Relaxed crystal structures

Ba2Ag12In7 (P-6), relaxed in r2SCAN:
{"group": "P-6", "cell": {"a": 10.858, "c": 4.62}, "sites": [["Ba", "1a", 0, 0, 0], ["Ba", "1d", "1/3", "2/3", 0.5], ["Ag", "3j", 0.1822, 0.371, 0], ["Ag", "3j", 0.3658, 0.2023, 0], ["Ag", "3k", 0.0134, 0.748, 0.5], ["Ag", "3k", 0.5579, 0.4053, 0.5], ["In", "1e", "2/3", "1/3", 0], ["In", "3j", 0.0265, 0.515, 0], ["In", "3k", 0.2858, 0.0115, 0.5]]}

Ba6Ag5 (Immm), relaxed in r2SCAN:
{"group": "Immm", "cell": {"a": 5.767, "b": 8.167, "c": 17.284}, "sites": [["Ba", "4g", 0, 0.2446, 0], ["Ba", "8l", 0, 0.2525, 0.3312], ["Ag", "2b", 0, 0.5, 0.5], ["Ag", "4i", 0, 0, 0.1667], ["Ag", "4j", 0.5, 0, 0.3343]]}

Ba6Ag5 (C2/m), relaxed in r2SCAN:
{"group": "C2/m", "cell": {"a": 16.039, "b": 4.655, "c": 23.811, "beta": 103.91}, "sites": [["Ba", "4i", 0.5691, 0, 0.0886], ["Ba", "4i", 0.2999, 0, 0.0803], ["Ba", "4i", 0.4371, 0, 0.2564], ["Ba", "4i", 0.1701, 0, 0.2495], ["Ba", "4i", 0.3019, 0, 0.4266], ["Ba", "4i", 0.0343, 0, 0.4114], ["Ag", "4i", 0.9189, 0, 0.0202], ["Ag", "4i", 0.9494, 0, 0.1479], ["Ag", "4i", 0.7875, 0, 0.1888], ["Ag", "4i", 0.8193, 0, 0.3194], ["Ag", "4i", 0.6524, 0, 0.3548]]}

Ba6Ag5 (Immm), relaxed in revTPSS:
{"group": "Immm", "cell": {"a": 5.702, "b": 8.069, "c": 17.081}, "sites": [["Ba", "4g", 0, 0.2457, 0], ["Ba", "8l", 0, 0.2515, 0.3321], ["Ag", "2b", 0, 0.5, 0.5], ["Ag", "4i", 0, 0, 0.1668], ["Ag", "4j", 0.5, 0, 0.3314]]}

BaAg3Ga2 (Cmcm), relaxed in r2SCAN:
{"group": "Cmcm", "cell": {"a": 10.995, "b": 8.822, "c": 5.512}, "sites": [["Ba", "4c", 0, 0.1758, 0.25], ["Ag", "4c", 0, 0.5649, 0.25], ["Ag", "8g", 0.196, 0.7752, 0.25], ["Ga", "8e", 0.2927, 0, 0]]}

BaAg3Ga2 (P6/mmm), relaxed in r2SCAN:
{"group": "P6/mmm", "cell": {"a": 5.97, "c": 4.291}, "sites": [["Ba", "1a", 0, 0, 0], ["Ga", "2c", "1/3", "2/3", 0], ["Ag", "3g", 0.5, 0, 0.5]]}

Ba3Ag4Bi4 (Immm), relaxed in r2SCAN:
{"group": "Immm", "cell": {"a": 5.186, "b": 7.714, "c": 16.709}, "sites": [["Ba", "2a", 0, 0, 0], ["Ba", "4j", 0.5, 0, 0.3665], ["Ag", "8l", 0, 0.3158, 0.332], ["Bi", "4h", 0, 0.1969, 0.5], ["Bi", "4i", 0, 0, 0.2181]]}

Ba3Ag4As4 (Immm), relaxed in r2SCAN:
{"group": "Immm", "cell": {"a": 4.85, "b": 7.265, "c": 15.549}, "sites": [["Ba", "2a", 0, 0, 0], ["Ba", "4j", 0.5, 0, 0.3673], ["Ag", "8l", 0, 0.3089, 0.3336], ["As", "4h", 0, 0.1737, 0.5], ["As", "4i", 0, 0, 0.2166]]}

Ba5Ag6 (Cmmm), relaxed in r2SCAN:
{"group": "Cmmm", "cell": {"a": 4.855, "b": 34.224, "c": 4.615}, "sites": [["Ba", "2a", 0, 0, 0], ["Ba", "4i", 0, 0.3869, 0], ["Ba", "4j", 0, 0.1981, 0.5], ["Ag", "4i", 0, 0.2743, 0], ["Ag", "4j", 0, 0.0852, 0.5], ["Ag", "4j", 0, 0.4595, 0.5]]}
